Relaxed point defects in Zn2SiO4 (Pnma)

Each is one defect in a periodic cell, named by the atoms that it adds and removes. Nearby atoms may have rearranged, and its site needn't be the most stable one. Unless it was free, the lattice is the bulk crystal's, which may come from another functional.

Fe in place of one Zn atom (FeO64Si16Zn31, atomic moments summing to 3.8 μB), loosely relaxed in r2SCAN:
112
Lattice="0 -6.6572 -10.1281 0 6.6572 -10.1281 10.2786 -6.6572 0" pbc="T T T"
Zn 6.72 -3.328 -18.597
O 1.194 -1.708 -18.459
O 9.151 -4.983 -16.993
Zn 3.543 -3.332 -16.844
Si 0.957 -1.683 -16.843
O 6.814 -3.002 -16.667
O 4.52 -1.668 -16.514
O 9.663 -8.329 -16.422
O 1.668 -0.336 -16.251
O 1.682 -3.009 -16.226
Zn 8.696 -6.659 -16.08
Zn 8.683 -3.324 -16.066
Si 6.087 -1.666 -16.071
O 3.998 -5 -15.926
O 6.283 -1.665 -14.45
Si 4.194 -5 -14.303
Zn 1.605 -3.335 -14.3
Zn 1.594 0.007 -14.325
O 8.613 -6.332 -14.149
O 8.599 -3.663 -14.14
O 0.621 1.668 -13.992
O 5.762 -5.001 -13.865
O 3.455 -6.326 -13.703
O 3.475 -3.656 -13.712
O 3.462 0.331 -13.72
Zn 6.748 -6.656 -13.537
Si 9.333 -4.996 -13.547
Zn 6.734 -3.336 -13.539
Zn 6.74 0.003 -13.535
O 1.131 -1.658 -13.41
O 9.133 -5.002 -11.926
Zn 3.499 -6.658 -11.766
Zn 3.551 -3.328 -11.783
Si 0.941 -1.658 -11.788
Zn 3.537 -0.003 -11.791
O 6.797 -9.65 -11.61
O 6.814 -6.985 -11.605
O 6.799 -3.006 -11.608
O 6.819 -0.334 -11.606
O 4.505 -8.311 -11.451
O 4.516 -1.659 -11.449
O 9.655 -8.323 -11.337
O 9.637 -1.685 -11.348
O 1.631 -6.983 -11.195
O 1.683 -2.986 -11.197
O 1.667 -0.32 -11.194
O 1.669 3.655 -11.197
Zn 8.663 -9.975 -11.005
Si 6.072 -8.313 -11.011
Zn 8.68 -6.664 -10.998
Zn 8.662 -3.342 -11.003
Si 6.084 -1.665 -11.01
Zn 8.689 -0.007 -11.012
O 3.991 -4.995 -10.857
O 3.997 1.664 -10.872
O 6.271 -8.318 -9.388
O 6.291 -1.665 -9.389
Zn 1.636 -3.288 -9.266
Zn 1.599 0.009 -9.266
Si 4.203 1.653 -9.251
Zn 1.626 3.303 -9.273
Fe 1.54 -6.626 -9.209
Si 4.193 -4.994 -9.235
O 8.578 -10.3 -9.076
O 8.608 -6.332 -9.07
O 8.6 -3.665 -9.073
O 8.627 0.344 -9.082
O 0.613 -4.916 -8.957
O 0.621 1.664 -8.93
O 5.763 -4.997 -8.799
O 5.77 1.652 -8.809
O 3.467 0.322 -8.658
O 3.461 -6.315 -8.62
O 3.487 -3.641 -8.65
O 3.484 2.987 -8.646
Si 9.332 -11.621 -8.488
Zn 6.741 -6.657 -8.469
Si 9.336 -4.995 -8.478
Zn 6.735 -3.335 -8.469
Zn 6.762 0 -8.478
O 1.141 -1.646 -8.337
O 9.145 -4.996 -6.856
Zn 3.546 -6.662 -6.701
Zn 3.548 -3.32 -6.718
Si 0.947 -1.658 -6.715
Zn 3.539 -0.002 -6.725
O 6.818 -6.989 -6.538
O 6.816 -3.001 -6.541
O 6.829 -0.332 -6.549
O 4.526 -1.657 -6.394
O 9.66 -8.32 -6.268
O 1.681 -2.993 -6.125
O 1.674 -0.324 -6.117
Si 6.093 -1.661 -5.951
Zn 8.685 -6.66 -5.934
Zn 8.685 -3.327 -5.942
O 4.003 -4.987 -5.801
O 6.286 -1.661 -4.328
Si 4.195 -4.99 -4.18
Zn 1.598 -3.33 -4.198
Zn 1.593 0.003 -4.188
O 8.606 -6.325 -4.007
O 8.604 -3.656 -4.012
O 0.62 1.666 -3.852
O 5.761 -4.993 -3.732
O 3.465 -3.655 -3.587
Si 9.332 -4.988 -3.411
Zn 6.737 -3.329 -3.412
O 1.126 -1.67 -3.282
O 9.127 -4.986 -1.791
Zn 3.54 -3.321 -1.659
Si 0.927 -1.671 -1.66

Fe in place of one Zn atom (FeO64Si16Zn31, charge +2, atomic moments summing to 1.9 μB), relaxed in r2SCAN:
112
Lattice="0 -6.6572 -10.1281 0 6.6572 -10.1281 10.2786 -6.6572 0" pbc="T T T"
Si 9.343 -5.023 -18.616
Zn 6.774 -3.351 -18.627
O 1.207 -1.622 -18.532
O 9.209 -5.002 -17.001
Zn 3.606 -3.349 -16.859
Si 0.959 -1.65 -16.845
O 6.832 -3.001 -16.702
O 4.537 -1.654 -16.573
O 9.664 -8.328 -16.491
O 1.711 -2.976 -16.311
O 1.663 -0.292 -16.297
Zn 8.685 -6.663 -16.061
Zn 8.689 -3.328 -16.069
Si 6.106 -1.666 -16.097
O 4.002 -5.006 -15.93
O 6.268 -1.672 -14.475
Zn 1.602 -3.324 -14.352
Si 4.198 -4.988 -14.309
Zn 1.585 0.05 -14.316
O 8.632 -6.321 -14.148
O 8.601 -3.649 -14.146
O 0.629 1.711 -13.985
O 5.757 -5.001 -13.852
O 3.443 -6.302 -13.683
O 3.464 -3.64 -13.747
O 3.459 0.34 -13.747
Zn 6.732 -3.332 -13.552
Zn 6.726 -0.003 -13.555
Zn 6.763 -6.652 -13.538
Si 9.338 -4.975 -13.543
O 1.139 -1.648 -13.444
O 9.135 -4.986 -11.924
Zn 3.612 -6.667 -11.801
Zn 3.503 -3.308 -11.831
Si 0.921 -1.65 -11.822
Zn 3.538 -0.011 -11.811
Si 0.927 4.943 -11.672
O 6.801 -9.662 -11.618
O 6.791 -6.982 -11.602
O 6.784 -3.023 -11.616
O 6.785 -0.351 -11.618
O 4.491 -1.678 -11.452
O 4.5 -8.328 -11.415
O 9.636 -8.307 -11.375
O 9.646 -1.68 -11.27
O 1.629 -3.005 -11.219
O 1.669 -0.337 -11.204
Zn 8.676 -9.97 -11.057
O 1.688 3.621 -11.139
Si 6.085 -8.329 -11.009
Zn 8.667 -6.65 -11.012
Zn 8.626 -3.352 -10.987
Si 6.06 -1.688 -11.017
Zn 8.626 -0.008 -11.049
O 1.683 -7.051 -10.9
O 3.902 -4.99 -10.857
O 4.016 1.646 -10.885
O 6.297 -8.339 -9.388
O 6.273 -1.701 -9.395
Si 4.119 -4.946 -9.252
Zn 1.615 -3.221 -9.299
Zn 1.607 0.006 -9.277
Si 4.236 1.64 -9.267
Zn 1.667 3.226 -9.24
O 8.684 -10.344 -9.115
Fe 1.542 -6.642 -9.139
O 8.598 -6.333 -9.079
O 8.57 -3.678 -9.06
O 8.676 0.288 -9.092
O 0.713 -5.044 -8.924
O 0.612 1.656 -8.911
O 5.653 -5.057 -8.758
O 5.809 1.635 -8.832
O 3.474 0.328 -8.665
O 3.522 2.989 -8.661
O 3.261 -6.27 -8.628
O 3.421 -3.625 -8.633
Zn 6.757 -6.676 -8.472
Si 9.321 -5.004 -8.467
Zn 6.706 -3.371 -8.456
Zn 6.757 -0.045 -8.493
O 1.118 -1.643 -8.325
O 9.139 -4.995 -6.846
Zn 3.524 -3.278 -6.688
Si 0.93 -1.644 -6.699
Zn 3.534 0.001 -6.737
Zn 3.584 -6.656 -6.609
O 6.846 -0.339 -6.564
O 6.819 -6.976 -6.545
O 6.802 -3.006 -6.543
O 4.526 -1.643 -6.4
O 9.647 -8.314 -6.252
O 1.661 -2.972 -6.085
O 1.67 -0.313 -6.112
Si 6.091 -1.656 -5.953
Zn 8.677 -6.652 -5.921
Zn 8.662 -3.333 -5.939
O 3.999 -4.961 -5.813
O 6.291 -1.651 -4.332
Si 4.197 -4.972 -4.185
Zn 1.596 0.036 -4.202
Zn 1.603 -3.271 -4.149
O 8.605 -6.326 -3.994
O 8.608 -3.646 -4.008
O 0.621 1.687 -3.875
O 5.759 -4.99 -3.741
O 3.467 -3.638 -3.587
Si 9.335 -4.985 -3.418
Zn 6.733 -3.326 -3.427
O 1.222 -1.576 -3.133
O 9.168 -5.001 -1.788
Zn 3.565 -3.348 -1.66

Fe in place of one Zn atom (FeO64Si16Zn31, charge -2, atomic moments summing to 3.8 μB), loosely relaxed in r2SCAN:
112
Lattice="0 -6.6572 -10.1281 0 6.6572 -10.1281 10.2786 -6.6572 0" pbc="T T T"
Si 9.325 -4.962 -18.594
Zn 6.709 -3.325 -18.573
O 1.171 -1.701 -18.472
O 9.168 -4.985 -16.97
Zn 3.55 -3.335 -16.865
Si 0.952 -1.682 -16.853
O 6.809 -3.004 -16.64
O 4.518 -1.668 -16.514
O 9.662 -8.325 -16.417
O 1.684 -3.011 -16.254
O 1.673 -0.331 -16.28
Zn 8.693 -6.658 -16.057
Si 6.08 -1.666 -16.05
Zn 8.682 -3.323 -16.048
O 4.017 -5.001 -15.949
O 6.265 -1.665 -14.427
Si 4.199 -4.999 -14.324
Zn 1.597 -3.334 -14.325
Zn 1.599 0.005 -14.343
O 8.61 -6.332 -14.122
O 8.604 -3.66 -14.115
O 0.623 1.664 -13.992
O 5.762 -4.999 -13.866
O 3.46 -6.33 -13.731
O 3.472 -3.656 -13.74
O 3.468 0.327 -13.741
Zn 6.739 -6.657 -13.518
Si 9.34 -4.996 -13.528
Zn 6.733 -3.336 -13.517
Zn 6.736 0.004 -13.516
O 1.116 -1.658 -13.428
O 9.156 -4.999 -11.904
Zn 3.508 -6.657 -11.789
Zn 3.559 -3.326 -11.808
Si 0.942 -1.657 -11.805
Zn 3.544 0.001 -11.807
O 6.801 -9.653 -11.584
O 6.813 -6.983 -11.583
O 6.806 -3.007 -11.583
O 6.815 -0.33 -11.583
O 4.51 -8.31 -11.457
O 4.519 -1.659 -11.451
O 9.661 -8.324 -11.332
O 9.646 -1.676 -11.339
O 1.638 -6.974 -11.218
O 1.688 -2.988 -11.218
O 1.669 -0.317 -11.215
O 1.678 3.667 -11.211
Zn 8.671 -9.977 -10.984
Si 6.071 -8.314 -10.994
Zn 8.683 -6.664 -10.983
Zn 8.676 -3.337 -10.984
Si 6.082 -1.665 -10.992
Zn 8.687 -0.004 -10.991
O 4.01 -4.994 -10.884
O 4.016 1.667 -10.89
O 6.25 -8.318 -9.37
O 6.273 -1.666 -9.369
Si 4.2 -5 -9.261
Zn 1.627 -3.29 -9.284
Zn 1.599 0.009 -9.279
Si 4.207 1.656 -9.267
Zn 1.615 3.308 -9.287
Fe 1.512 -6.628 -9.223
O 8.573 -10.295 -9.051
O 8.624 0.341 -9.056
O 8.607 -6.333 -9.049
O 0.6 -4.919 -8.96
O 8.604 -3.66 -9.05
O 0.62 1.664 -8.928
O 5.762 -5.001 -8.799
O 5.767 1.655 -8.805
O 3.462 -6.33 -8.667
O 3.475 -3.659 -8.669
O 3.471 0.32 -8.68
O 3.478 2.991 -8.67
Si 9.339 -4.996 -8.46
Zn 6.732 -3.338 -8.453
Zn 6.752 0 -8.458
Zn 6.736 -6.66 -8.45
O 1.125 -1.649 -8.354
O 9.16 -4.994 -6.836
Zn 3.553 -6.66 -6.738
Zn 3.55 -3.323 -6.737
Si 0.942 -1.659 -6.731
Zn 3.545 -0.004 -6.744
O 6.812 -6.987 -6.516
O 6.815 -3.003 -6.52
O 6.824 -0.33 -6.525
O 4.526 -1.662 -6.397
O 9.659 -8.321 -6.27
O 1.677 -2.998 -6.147
O 1.676 -0.325 -6.14
Zn 8.683 -6.66 -5.919
Zn 8.686 -3.326 -5.922
Si 6.087 -1.663 -5.932
O 4.019 -4.992 -5.824
O 6.267 -1.663 -4.309
Si 4.201 -4.993 -4.201
Zn 1.597 -3.331 -4.212
Zn 1.593 0.003 -4.207
O 8.607 -6.328 -3.985
O 8.606 -3.654 -3.989
O 0.621 1.665 -3.852
O 5.762 -4.992 -3.736
O 3.468 -3.655 -3.613
Si 9.336 -4.989 -3.395
Zn 6.734 -3.328 -3.39
O 1.112 -1.668 -3.301
O 9.145 -4.987 -1.772
Zn 3.549 -3.32 -1.681
Si 0.928 -1.664 -1.677

Fe in place of one Zn atom (FeO64Si16Zn31, charge -1, atomic moments summing to 3.3 μB), loosely relaxed in r2SCAN:
112
Lattice="0 -6.6572 -10.1281 0 6.6572 -10.1281 10.2786 -6.6572 0" pbc="T T T"
Si 9.326 -4.957 -18.6
Zn 6.713 -3.325 -18.581
O 1.178 -1.708 -18.464
O 9.153 -4.983 -16.977
Zn 3.546 -3.333 -16.859
Si 0.951 -1.685 -16.848
O 6.81 -3.003 -16.649
O 4.518 -1.667 -16.515
O 9.66 -8.328 -16.416
O 1.673 -0.337 -16.268
O 1.682 -3.014 -16.244
Zn 8.693 -6.659 -16.065
Zn 8.681 -3.321 -16.051
Si 6.081 -1.665 -16.059
O 4.01 -5 -15.941
O 6.27 -1.665 -14.436
Si 4.196 -4.999 -14.317
Zn 1.598 -3.336 -14.317
Zn 1.599 0.005 -14.337
O 8.609 -6.332 -14.132
O 8.602 -3.661 -14.123
O 0.621 1.664 -13.995
O 5.761 -4.998 -13.865
O 3.459 -6.329 -13.721
O 3.471 -3.658 -13.729
O 3.466 0.329 -13.733
Zn 6.74 -6.656 -13.525
Si 9.337 -4.997 -13.535
Zn 6.733 -3.336 -13.523
Zn 6.735 0.004 -13.522
O 1.125 -1.659 -13.421
O 9.148 -5 -11.912
Zn 3.507 -6.659 -11.78
Zn 3.554 -3.329 -11.799
Si 0.942 -1.658 -11.798
Zn 3.544 -0.003 -11.802
O 6.805 -9.652 -11.594
O 6.813 -6.984 -11.592
O 6.809 -3.006 -11.592
O 6.816 -0.331 -11.592
O 4.51 -8.314 -11.458
O 4.521 -1.662 -11.453
O 9.66 -8.322 -11.334
O 9.645 -1.677 -11.341
O 1.642 -6.984 -11.212
O 1.685 -2.988 -11.209
O 1.672 -0.321 -11.206
O 1.671 3.654 -11.21
Zn 8.672 -9.976 -10.989
Si 6.073 -8.316 -11.002
Zn 8.681 -6.663 -10.988
Zn 8.676 -3.337 -10.99
Si 6.085 -1.666 -10.999
Zn 8.687 -0.005 -10.999
O 4.006 -4.995 -10.875
O 4.01 1.664 -10.884
O 6.26 -8.318 -9.378
O 6.282 -1.666 -9.377
Si 4.199 -4.996 -9.252
Zn 1.63 -3.285 -9.275
Zn 1.6 0.011 -9.274
Si 4.207 1.655 -9.262
Zn 1.62 3.308 -9.282
Fe 1.515 -6.628 -9.216
O 8.575 -10.291 -9.058
O 8.606 -6.333 -9.057
O 8.603 -3.663 -9.059
O 8.628 0.347 -9.068
O 0.604 -4.911 -8.951
O 0.62 1.664 -8.93
O 5.764 -4.999 -8.798
O 5.77 1.654 -8.806
O 3.483 -3.645 -8.668
O 3.47 0.322 -8.671
O 3.482 2.991 -8.663
O 3.463 -6.319 -8.648
Zn 6.738 -6.658 -8.457
Si 9.337 -4.996 -8.466
Zn 6.734 -3.337 -8.459
Zn 6.76 0 -8.466
O 1.13 -1.644 -8.347
O 9.153 -4.996 -6.843
Zn 3.55 -6.66 -6.729
Zn 3.548 -3.322 -6.735
Si 0.943 -1.657 -6.725
Zn 3.542 -0.003 -6.737
O 6.814 -6.988 -6.524
O 6.815 -3.003 -6.528
O 6.826 -0.332 -6.535
O 4.525 -1.66 -6.396
O 9.659 -8.32 -6.267
O 1.678 -2.994 -6.14
O 1.675 -0.323 -6.13
Zn 8.682 -6.66 -5.923
Zn 8.684 -3.328 -5.928
Si 6.088 -1.663 -5.94
O 4.009 -4.988 -5.817
O 6.275 -1.663 -4.317
Si 4.198 -4.991 -4.195
Zn 1.597 -3.332 -4.209
Zn 1.593 0.002 -4.199
O 8.603 -6.327 -3.992
O 8.604 -3.655 -3.996
O 0.619 1.663 -3.853
O 5.76 -4.992 -3.736
O 3.466 -3.656 -3.604
Si 9.334 -4.99 -3.401
Zn 6.734 -3.329 -3.397
O 1.117 -1.67 -3.295
O 9.14 -4.986 -1.779
Zn 3.544 -3.322 -1.673
Si 0.93 -1.67 -1.671

Fe in place of one Zn atom (FeO160Si40Zn79, charge +1, atomic moments summing to 4.8 μB), relaxed in r2SCAN:
280
Lattice="-10.2786 -6.6572 10.1281 10.2786 -6.6572 10.1281 0 6.6572 15.1922" pbc="T T T"
Si 0.947 -1.654 3.439
O -0.623 -1.665 3.829
O 1.673 -0.309 4.005
Zn -1.618 -0.006 4.199
Zn 1.609 -3.34 5.944
Zn 1.603 0.013 5.964
O -1.666 -3.653 6.11
O -1.669 0.322 6.12
O 0.625 1.665 6.271
O 3.47 -3.655 6.538
Zn -3.529 -3.332 6.715
Si -0.943 1.661 6.715
O 1.144 -1.666 6.848
O -1.14 -4.99 8.327
O -1.141 1.662 8.335
Zn 3.536 -3.326 8.475
Si 0.943 -1.664 8.474
O -3.472 -3.008 8.648
O -3.471 -0.339 8.651
O 4.517 -1.667 8.801
O -0.625 -1.663 8.914
O 1.671 -2.998 9.071
O 1.673 -0.328 9.069
Zn -1.6 -3.323 9.244
Si -4.201 -1.673 9.246
Zn -1.607 -0.006 9.251
O -6.326 -4.998 9.402
O 4.001 -4.993 9.386
O -4 -1.676 10.868
Fe -8.659 -6.662 11.031
Zn 1.611 -6.649 11.006
Si -6.094 -4.967 11.012
Si 4.204 -4.992 11.008
Zn 1.612 -3.329 11.005
Zn 1.608 0.007 11.003
O 8.619 -6.354 11.18
O -1.667 -6.327 11.171
O -1.677 -3.662 11.173
O -1.668 0.334 11.18
O -1.666 3.004 11.183
O 0.627 -4.988 11.33
O 0.631 1.672 11.336
O 5.777 -4.992 11.444
O -4.544 -5.015 11.473
O -6.891 -6.3 11.622
O 3.477 -6.327 11.605
O -6.836 -3.659 11.623
O 3.476 -3.658 11.605
O 3.471 0.331 11.607
Zn -3.51 -6.665 11.783
Zn 6.725 -6.663 11.781
Si -0.939 -4.992 11.771
Si 9.324 -5.016 11.779
Zn -3.527 -3.338 11.786
Zn 6.75 -3.331 11.774
Zn -3.536 -0.001 11.777
Si -0.938 1.668 11.777
O 1.145 -1.662 11.917
O -1.142 -4.991 13.391
O 9.164 -5.002 13.397
O -1.137 1.667 13.399
Si 0.942 -8.318 13.538
Zn 3.535 -6.659 13.535
Zn 3.534 -3.329 13.538
Si 0.945 -1.663 13.54
Zn 3.542 -0.016 13.534
Zn -6.713 -6.66 13.611
Zn -6.744 -3.3 13.56
O -3.461 -6.984 13.712
O 6.813 -6.987 13.709
O -3.469 -3.003 13.71
O 6.824 -3.004 13.703
O -3.464 -0.331 13.708
O -5.754 -8.319 13.844
O 4.515 -8.32 13.865
O -5.76 -1.656 13.866
O 4.522 -1.673 13.861
O -0.624 -8.32 13.983
O -0.623 -1.663 13.981
O -0.614 4.998 14.014
O 1.671 -6.985 14.138
O 1.672 -2.999 14.136
O 1.676 -0.329 14.138
O 1.687 3.652 14.161
Si -4.183 -8.321 14.304
Si 6.08 -8.322 14.307
Zn -1.591 -6.656 14.314
Zn -1.598 -3.324 14.312
Zn 8.68 -3.324 14.32
Si -4.192 -1.664 14.307
Si 6.088 -1.671 14.301
Zn -1.602 -0.005 14.309
Zn -1.621 3.323 14.315
O -6.277 -4.978 14.454
O 3.999 -4.995 14.453
O 4.001 1.655 14.458
O -4 -8.32 15.925
O 6.286 -8.322 15.927
O -3.993 -1.665 15.928
O 6.29 -1.669 15.922
Zn 1.594 -9.982 16.057
Zn 1.61 -6.65 16.067
Si -6.078 -4.984 16.083
Si 4.199 -4.995 16.074
Zn -8.683 -3.326 16.076
Zn 1.607 -3.335 16.067
Zn 1.61 -0.012 16.069
Si 4.204 1.659 16.079
Zn 1.622 3.277 16.074
O -1.669 -10.319 16.247
O -1.669 -6.329 16.243
O -1.667 -3.659 16.24
O 8.609 -3.664 16.243
O -1.673 0.332 16.241
O -1.662 3.004 16.247
O 0.628 -4.995 16.397
O 0.627 1.656 16.406
O -4.514 -4.988 16.52
O 5.767 -4.996 16.515
O -4.512 1.666 16.516
O 3.463 -10.311 16.664
O -6.807 -6.325 16.667
O 3.472 -6.331 16.671
O -6.814 -3.655 16.676
O 3.47 -3.661 16.671
O 3.469 0.332 16.677
O 3.475 3.006 16.673
Zn -3.536 -9.988 16.839
Zn -3.531 -6.651 16.843
Si -0.938 -4.993 16.838
Zn -3.524 -3.33 16.847
Zn 6.742 -3.335 16.844
Zn -3.541 0.002 16.846
Zn 6.75 -0.004 16.843
Si -0.944 1.662 16.842
Zn -3.536 3.323 16.842
Zn 6.736 -6.656 16.851
O 1.143 -8.322 16.987
O 1.143 -1.669 16.986
O 1.166 5.038 16.976
O -1.129 -11.656 18.47
O -1.142 -4.992 18.459
O -1.142 1.662 18.462
Zn 3.524 -9.97 18.582
Si 0.938 -8.322 18.605
Zn -6.736 -6.664 18.605
Zn 3.538 -6.659 18.6
Zn -6.744 -3.32 18.61
Zn 3.531 -3.329 18.602
Si 0.942 -1.665 18.607
Zn -6.735 -0.002 18.594
Zn 3.537 -0.017 18.605
Zn 3.568 3.313 18.608
O -3.466 -9.661 18.771
O -3.469 -6.989 18.77
O -3.467 -2.998 18.777
O 6.813 -3.003 18.772
O -3.47 -0.328 18.777
O 6.807 -0.332 18.773
O -3.469 3.658 18.772
O 4.509 -8.329 18.933
O -5.765 -1.663 18.934
O 4.516 -1.672 18.928
O -0.628 -8.318 19.047
O -0.625 -1.665 19.048
O 1.655 -9.673 19.203
O 1.675 -6.998 19.207
O -8.608 -2.992 19.213
O 1.67 -3 19.205
O 1.672 -0.33 19.203
O 1.687 3.669 19.184
Zn -1.605 -9.975 19.359
Si -4.194 -8.325 19.368
Zn -1.609 -6.655 19.374
Zn -1.599 -3.326 19.377
Zn 8.675 -3.326 19.378
Si -4.197 -1.664 19.374
Si 6.082 -1.67 19.368
Zn -1.606 -0.01 19.375
Zn -1.615 3.323 19.375
O -6.283 -4.992 19.517
O 3.997 -4.996 19.517
O -6.282 1.667 19.517
O 4 1.655 19.519
O -3.984 -8.326 20.988
O -3.997 -1.663 20.997
O 6.283 -1.668 20.99
Zn 1.597 -9.953 21.126
Zn 1.607 -6.645 21.134
Si -6.077 -4.993 21.138
Si 4.198 -4.995 21.138
Zn -8.67 -3.327 21.136
Zn 1.604 -3.33 21.134
Zn 1.606 0 21.134
Si -6.082 1.671 21.135
Si 4.199 1.662 21.142
O -1.638 -10.332 21.297
O -1.669 -6.329 21.305
O -1.668 -3.658 21.307
O -1.67 0.333 21.304
O 0.647 -11.711 21.463
O 0.627 -4.992 21.462
O 0.627 1.667 21.452
O -4.511 -4.992 21.58
O 5.766 -4.997 21.579
O -4.519 1.665 21.586
O 5.765 1.665 21.581
O 3.469 -6.33 21.736
O -6.807 -3.656 21.735
O 3.469 -3.661 21.735
O -6.82 0.337 21.738
O 3.469 0.331 21.739
Zn -3.533 -6.653 21.905
Si -0.94 -4.994 21.903
Zn -3.527 -3.333 21.905
Zn 6.741 -3.337 21.902
Zn -3.527 0.004 21.905
Zn 6.733 0 21.897
Si -0.939 1.667 21.898
O 1.142 -1.663 22.049
O 1.133 -8.319 22.052
O -9.096 -1.639 22.089
O -1.142 -4.994 23.524
Zn -6.686 -0.005 23.633
Si 0.938 -8.318 23.677
Zn 3.539 -6.65 23.666
Zn -6.719 -3.35 23.659
Zn 3.525 -3.324 23.664
Si -9.335 -1.689 23.694
Si 0.939 -1.663 23.67
Zn 3.531 -0.004 23.67
O -3.467 -6.991 23.833
O -3.469 -2.998 23.841
O 6.809 -2.999 23.834
O -3.478 -0.326 23.841
O 6.797 -0.329 23.833
O -5.773 -1.669 24.013
O 4.509 -1.667 23.996
O -0.627 -8.32 24.116
O -0.63 -1.662 24.109
O 1.665 -9.659 24.269
O 1.674 -6.988 24.27
O 1.665 -2.998 24.268
O 1.667 -0.327 24.268
Zn -1.609 -6.658 24.44
Zn -1.595 -3.328 24.439
Si -4.194 -1.666 24.439
Si 6.074 -1.668 24.432
O -8.581 -0.363 24.372
Zn -1.601 -0.001 24.431
Zn 8.64 -0.004 24.426
O 3.999 -4.988 24.581
O -4 -1.666 26.062
O 6.283 -1.667 26.053
Zn 1.609 -6.649 26.202
Si 4.199 -4.989 26.202
Zn 1.603 -3.329 26.197
O -1.667 -6.33 26.371
O -1.666 -3.66 26.37
O 0.629 -4.993 26.529
O -4.511 -4.995 26.649
O 3.473 -6.326 26.797
O 3.469 -3.655 26.798
Si -0.938 -4.995 26.968
Zn -3.522 -3.339 26.972
O 1.142 -8.319 27.117
O 1.143 -1.66 27.11
O -1.14 -4.995 28.59
Si 0.94 -8.317 28.737
Zn 3.531 -3.32 28.724
O -3.461 -3 28.903
O -0.624 -8.32 29.184
O 1.674 -6.982 29.326
O 1.669 -2.999 29.326
Zn -1.612 -6.662 29.502
Zn -1.591 -3.328 29.505
Zn 1.6 -6.641 31.239
O -1.67 -6.332 31.44
O 0.627 -4.991 31.597
Si -0.942 -4.997 32.034

Fe in place of one Zn atom (FeO64Si16Zn31, charge +1, atomic moments summing to 4.8 μB), loosely relaxed in HSE06:
112
Lattice="0 -6.6572 -10.1281 0 6.6572 -10.1281 10.2786 -6.6572 0" pbc="T T T"
Si 9.324 -5.014 -18.612
Zn 6.756 -3.341 -18.613
O 1.167 -1.604 -18.474
O 9.168 -4.999 -16.999
Zn 3.569 -3.334 -16.85
Si 0.948 -1.651 -16.824
O 6.824 -2.998 -16.684
O 4.535 -1.66 -16.546
O 9.662 -8.321 -16.431
O 1.69 -2.981 -16.275
O 1.673 -0.312 -16.259
Zn 8.674 -6.658 -16.064
Zn 8.685 -3.329 -16.071
Si 6.097 -1.667 -16.088
O 4.003 -4.996 -15.929
O 6.273 -1.668 -14.471
Si 4.196 -4.99 -14.313
Zn 1.6 -3.329 -14.33
Zn 1.59 0.023 -14.303
O 8.617 -6.318 -14.14
O 8.603 -3.657 -14.142
O 0.622 1.686 -13.982
O 5.753 -4.997 -13.861
O 3.452 -6.312 -13.712
O 3.465 -3.657 -13.727
O 3.462 0.343 -13.724
Zn 6.751 -6.652 -13.539
Si 9.336 -4.982 -13.544
Zn 6.736 -3.331 -13.544
Zn 6.731 0 -13.55
O 1.142 -1.662 -13.407
O 9.138 -4.984 -11.928
Zn 3.587 -6.663 -11.814
Zn 3.522 -3.319 -11.803
Si 0.935 -1.665 -11.79
Zn 3.537 -0.005 -11.791
Si 0.942 4.975 -11.749
O 6.807 -9.653 -11.611
O 6.807 -6.988 -11.605
O 6.802 -3.002 -11.611
O 6.794 -0.342 -11.615
O 4.506 -1.672 -11.451
O 4.516 -8.32 -11.433
O 9.652 -8.317 -11.35
O 9.668 -1.657 -11.305
O 1.652 -3.006 -11.191
O 1.672 -0.343 -11.188
O 1.685 3.66 -11.162
O 1.693 -7.02 -11.067
Zn 8.676 -9.978 -11.03
Si 6.088 -8.322 -11.01
Zn 8.678 -6.653 -11.012
Zn 8.658 -3.329 -11.001
Si 6.07 -1.674 -11.016
Zn 8.641 -0.001 -11.028
O 4 1.661 -10.867
O 3.95 -4.999 -10.85
O 6.287 -8.328 -9.394
O 6.272 -1.678 -9.399
Zn 1.595 -3.302 -9.265
Zn 1.597 0.002 -9.259
Si 4.204 1.661 -9.252
Fe 1.619 -6.659 -9.227
Si 4.178 -4.969 -9.244
Zn 1.623 3.287 -9.247
O 8.638 -10.337 -9.094
O 8.607 -6.319 -9.08
O 8.597 -3.661 -9.071
O 8.621 0.309 -9.083
O 0.641 -5.064 -8.931
O 0.616 1.668 -8.916
O 5.723 -5.018 -8.787
O 5.768 1.657 -8.813
O 3.462 0.34 -8.656
O 3.48 3 -8.655
O 3.378 -6.299 -8.644
O 3.439 -3.66 -8.638
Zn 6.759 -6.666 -8.473
Si 9.33 -4.99 -8.478
Zn 6.731 -3.342 -8.467
Zn 6.734 -0.015 -8.479
O 1.125 -1.666 -8.332
O 9.139 -4.991 -6.861
Zn 3.567 -6.659 -6.652
Zn 3.537 -3.304 -6.702
Si 0.938 -1.66 -6.712
Zn 3.539 0 -6.729
O 6.819 -6.988 -6.545
O 6.807 -2.997 -6.542
O 6.823 -0.336 -6.55
O 4.525 -1.654 -6.393
O 9.658 -8.32 -6.264
O 1.669 -2.987 -6.112
O 1.672 -0.33 -6.127
Zn 8.682 -6.655 -5.936
Zn 8.669 -3.328 -5.94
Si 6.086 -1.66 -5.95
O 4.004 -4.978 -5.799
O 6.281 -1.657 -4.333
Si 4.196 -4.981 -4.178
Zn 1.602 -3.308 -4.179
Zn 1.594 0.019 -4.209
O 8.604 -6.322 -4.006
O 8.606 -3.658 -4.009
O 0.618 1.673 -3.864
O 5.756 -4.989 -3.738
O 3.467 -3.65 -3.587
Si 9.334 -4.99 -3.419
Zn 6.738 -3.327 -3.417
O 1.176 -1.628 -3.222
O 9.152 -4.997 -1.798
Zn 3.556 -3.333 -1.659
